Relaxed surfaces of CdMg2Cl6 (C2/m)

Miller indices refer to the conventional cell with roughly a = 6.4 Å, b = 11.0 Å, c = 6.2 Å, beta = 110.2°. A slab's termination, or an adsorbate's site, needn't be the most stable one. Unless it was free, the lattice is the bulk crystal's, which may come from another functional.

A (001) slab (3 Cd, 18 Cl and 6 Mg atoms), relaxed in r2SCAN+rVV10:
27
Lattice="6.401 0 0 -3.2005 5.5436 0 0 0 28.8474" pbc="T T F"
Cl 2.227 0 7.186
Cl 5.287 1.927 7.182
Cl 2.087 3.616 7.182
Cd 6.399 0 8.581
Mg 3.201 1.847 8.576
Mg 0 3.696 8.576
Cl 4.171 0 9.977
Cl 1.114 1.93 9.968
Cl -2.086 3.614 9.968
Cl 0.097 0 13.026
Cl 3.155 1.928 13.035
Cl -0.045 3.616 13.035
Cd 4.269 0 14.424
Mg 1.068 1.847 14.424
Mg -2.132 3.697 14.424
Cl 2.04 0 15.821
Cl -1.018 1.928 15.812
Cl 2.182 3.616 15.812
Cl 4.367 0 18.87
Cl 1.023 1.93 18.879
Cl 4.223 3.614 18.879
Cd 2.139 0 20.266
Mg -1.064 1.847 20.271
Mg 2.137 3.696 20.271
Cl 6.311 0 21.662
Cl 3.251 1.927 21.666
Cl 0.05 3.616 21.666
